Relaxed structures from a DFT study of an adlayer of HCOO on Mo(111)

They can include metastable forms and reference structures, such as a clean host or a free molecule. Learned potentials proposed many of the starting structures, and made any amorphous part.

A slab (C16H16Mo84O32), relaxed in rev-vdW-DF2 with the first 42 atoms held:
148
Lattice="11.7814 0 0 -5.8907 10.203 0 0 0 27.5" pbc="T T F"
Mo 9.257 0.486 6
Mo 1.683 1.943 6
Mo 5.891 3.401 6
Mo -1.683 4.859 6
Mo 2.525 6.316 6
Mo 6.732 7.774 6
Mo -0.841 9.231 6
Mo 6.732 0.972 6.909
Mo -0.841 2.429 6.909
Mo 3.366 3.887 6.909
Mo 7.574 5.344 6.909
Mo 0 6.802 6.909
Mo 4.208 8.26 6.909
Mo -3.366 9.717 6.909
Mo 0 0 7.818
Mo 4.208 1.458 7.818
Mo 8.415 2.915 7.818
Mo 0.842 4.373 7.818
Mo 5.049 5.83 7.818
Mo -2.525 7.288 7.818
Mo 1.683 8.745 7.818
Mo 9.257 0.486 8.727
Mo 1.683 1.943 8.727
Mo 5.891 3.401 8.727
Mo -1.683 4.859 8.727
Mo 2.525 6.316 8.727
Mo 6.732 7.774 8.727
Mo -0.841 9.231 8.727
Mo 6.732 0.972 9.636
Mo -0.841 2.429 9.636
Mo 3.366 3.887 9.636
Mo 7.574 5.344 9.636
Mo 0 6.802 9.636
Mo 4.208 8.26 9.636
Mo -3.366 9.717 9.636
Mo 0 0 10.545
Mo 4.208 1.458 10.545
Mo 8.415 2.915 10.545
Mo 0.842 4.373 10.545
Mo 5.049 5.83 10.545
Mo -2.525 7.288 10.545
Mo 1.683 8.745 10.545
Mo 9.269 0.486 11.44
Mo 1.684 1.94 11.426
Mo 5.897 3.398 11.441
Mo -1.691 4.872 11.475
Mo 2.512 6.311 11.478
Mo 6.761 7.768 11.492
Mo -0.848 9.246 11.484
Mo -0.845 2.42 12.344
Mo 4.232 8.241 12.309
Mo 6.722 0.964 12.396
Mo 3.385 3.876 12.374
Mo 7.599 5.359 12.419
Mo -0.059 6.832 12.408
Mo -3.328 9.728 12.394
Mo 0.828 4.381 13.234
Mo 8.432 2.878 13.301
Mo 5.054 5.819 13.263
Mo 1.683 8.766 13.266
Mo -5.865 10.173 13.288
Mo 4.206 1.478 13.352
Mo -2.542 7.324 13.411
Mo 1.69 2.03 14.046
Mo 9.304 0.431 14.112
Mo 5.939 3.406 14.106
Mo 2.453 6.266 14.115
Mo -1.68 4.765 14.203
Mo 6.821 7.778 14.22
Mo -0.871 9.323 14.299
Mo -0.756 2.333 14.974
Mo 4.324 8.165 14.958
Mo 6.792 1.046 15.113
Mo 7.492 5.331 15.135
Mo -0.062 6.859 15.069
Mo 3.405 3.901 15.197
Mo -3.521 9.938 15.156
Mo 0.763 4.257 15.763
Mo 5.04 5.945 15.785
Mo 1.909 8.651 15.893
O 0.986 1.296 16.021
O 8.559 0.37 16.078
O 5.231 3.242 16.095
O 9.07 4.569 16.34
O -0.708 8.596 16.291
Mo 4.311 1.364 16.373
Mo 5.815 9.625 16.406
Mo -2.667 7.932 16.637
C 6.388 3.87 16.712
O -1.345 6.347 16.746
C 9.843 0.634 16.779
O 9.967 2.014 16.8
O 2.731 2.631 16.782
O 1.254 6.882 16.776
O 6.039 0.401 16.938
C 1.357 2.452 16.859
O 7.278 2.83 16.928
C -2.524 5.762 17.022
O 3.601 5.137 17.097
O 4.731 7.779 17.105
C 0.256 9.254 17.129
O -2.807 10.058 17.258
O -4.563 8.101 17.482
H 6.084 4.286 17.696
H 9.641 0.262 17.793
O 0.725 5.009 17.776
H 1.017 2.278 17.889
C 1.069 6.209 17.874
O 2.785 8.514 17.929
Mo 8.824 3.071 18.098
H -2.762 5.68 18.092
C 3.845 7.914 18.106
H 0.154 8.935 18.176
O 0.088 0.166 18.343
O 4.808 2.007 18.296
C 3.526 4.754 18.418
C 2.613 0.1 18.633
H 3.826 3.714 18.614
O -1.916 8.061 18.582
C 6.918 7.628 18.719
H 1.197 6.713 18.836
O -1.352 3.604 18.959
O 2.533 1.18 19.109
H 4.095 7.429 19.051
H -3.429 9.344 19.128
O 8.558 1.488 19.154
H 6.021 8.086 19.157
H 5.092 0.237 19.318
C 5.282 1.334 19.324
O 7.718 4.102 19.27
O 3.124 5.526 19.256
O 7.584 6.809 19.303
C 11.369 0.156 19.553
C -1.417 7.363 19.579
O 5.729 4.861 19.963
H -2.073 6.55 19.956
O 4.655 9.544 19.966
O -0.335 7.61 20.094
H -0.006 0.962 20.197
C -0.734 3.821 20.162
C 6.779 4.325 20.218
O 5.879 1.848 20.256
O 0.308 3.298 20.44
C 8.527 1.34 20.518
H 8.106 0.36 20.792
H -1.295 4.524 20.806
H 7.127 4.04 21.226
O 8.959 2.165 21.283

A slab (C16H16Mo84O32), relaxed in rev-vdW-DF2 with the first 42 atoms held:
148
Lattice="11.7814 0 0 -5.8907 10.203 0 0 0 27.5" pbc="T T F"
Mo 9.257 0.486 6
Mo 1.683 1.943 6
Mo 5.891 3.401 6
Mo -1.683 4.859 6
Mo 2.525 6.316 6
Mo 6.732 7.774 6
Mo -0.841 9.231 6
Mo 6.732 0.972 6.909
Mo -0.841 2.429 6.909
Mo 3.366 3.887 6.909
Mo 7.574 5.344 6.909
Mo 0 6.802 6.909
Mo 4.208 8.26 6.909
Mo -3.366 9.717 6.909
Mo 0 0 7.818
Mo 4.208 1.458 7.818
Mo 8.415 2.915 7.818
Mo 0.842 4.373 7.818
Mo 5.049 5.83 7.818
Mo -2.525 7.288 7.818
Mo 1.683 8.745 7.818
Mo 9.257 0.486 8.727
Mo 1.683 1.943 8.727
Mo 5.891 3.401 8.727
Mo -1.683 4.859 8.727
Mo 2.525 6.316 8.727
Mo 6.732 7.774 8.727
Mo -0.841 9.231 8.727
Mo 6.732 0.972 9.636
Mo -0.841 2.429 9.636
Mo 3.366 3.887 9.636
Mo 7.574 5.344 9.636
Mo 0 6.802 9.636
Mo 4.208 8.26 9.636
Mo -3.366 9.717 9.636
Mo 0 0 10.545
Mo 4.208 1.458 10.545
Mo 8.415 2.915 10.545
Mo 0.842 4.373 10.545
Mo 5.049 5.83 10.545
Mo -2.525 7.288 10.545
Mo 1.683 8.745 10.545
Mo 1.686 1.96 11.433
Mo -0.857 9.223 11.44
Mo 9.25 0.481 11.466
Mo 5.905 3.404 11.462
Mo -1.709 4.867 11.476
Mo 2.518 6.316 11.451
Mo 6.75 7.742 11.483
Mo 6.748 0.962 12.368
Mo -0.849 2.42 12.365
Mo 3.368 3.897 12.36
Mo 7.569 5.328 12.43
Mo -0.003 6.794 12.355
Mo 4.234 8.247 12.362
Mo -3.388 9.72 12.353
Mo 5.902 10.17 13.231
Mo 4.222 1.47 13.283
Mo 8.399 2.918 13.345
Mo 0.804 4.386 13.306
Mo 1.665 8.759 13.293
Mo 5.09 5.787 13.365
Mo -2.54 7.282 13.369
Mo 1.651 1.975 14.07
Mo 2.492 6.313 14.147
Mo -0.91 9.238 14.069
Mo 9.254 0.442 14.22
Mo 5.882 3.332 14.165
Mo -1.671 4.869 14.186
Mo 6.779 7.757 14.251
Mo 4.31 8.165 14.929
Mo 6.774 0.894 15.015
Mo -0.814 2.365 14.953
Mo 3.292 3.865 14.994
Mo 0.038 6.891 14.952
Mo -3.429 9.815 15.042
Mo 7.568 5.309 15.202
O 2.455 1.529 16.067
O 4.984 3.628 16.062
O -1.793 3.738 16.117
O 3.046 6.94 16.096
Mo -5.75 10.045 16.059
O -0.59 10.077 16.075
O -1.223 5.896 16.177
O 9.677 1.159 16.318
Mo 8.131 2.611 16.305
Mo -2.684 7.295 16.291
Mo 1.062 4.519 16.355
Mo 2.171 8.798 16.378
O 0.46 2.576 16.55
Mo 4.496 1.705 16.674
O 0.318 8.06 16.688
O 6.953 4.077 16.754
O 3.02 4.82 16.819
C 1.272 1.516 16.865
C -1.026 4.656 16.863
Mo 5.649 6.589 16.913
O -2.812 9.202 16.896
O 4.181 9.158 16.885
C 5.681 4.464 17.031
C 0.262 9.393 16.973
O 8.512 5.596 17.1
C 3.567 6.037 17.103
C 9.284 0.107 17.157
O 6.434 1.773 17.53
O 7.477 7.426 17.738
H 1.511 1.513 17.934
H -1.332 4.728 17.913
C 7.503 6.095 17.895
H 5.347 4.181 18.039
O 0.944 5.974 17.972
H 0.062 9.645 18.015
O -5.436 9.691 17.986
H 3.234 6.399 18.083
H 9.315 0.382 18.212
O 3.874 2.829 18.177
C -2.642 9.605 18.151
O 3.928 0.426 18.318
O 8.685 2.811 18.303
O -1.701 7.538 18.253
O 2.405 8.369 18.389
O 1.14 3.885 18.472
C 6.54 1.869 18.931
C 1.082 5.078 18.877
H 7.397 5.627 18.883
O 5.256 6.878 18.856
O -1.102 1.973 18.98
H -3.235 9.153 18.956
C 9.669 2.633 19.168
H 6.419 2.899 19.312
C 6.034 9.534 19.272
C -1.637 6.912 19.405
H 0.641 8.512 19.444
C 3.484 2.886 19.466
C 1.682 8.134 19.467
H 4.956 9.623 19.497
O 6.681 0.895 19.615
O -1.784 5.713 19.609
H 3.171 1.918 19.9
H 1.158 5.354 19.939
H 9.471 3.158 20.125
O 3.491 3.929 20.077
C 5.374 6.294 20.051
O -4.908 9.301 20.122
H -1.405 7.605 20.247
O 6.034 5.295 20.278
O 2.121 7.541 20.437
H 4.789 6.832 20.822
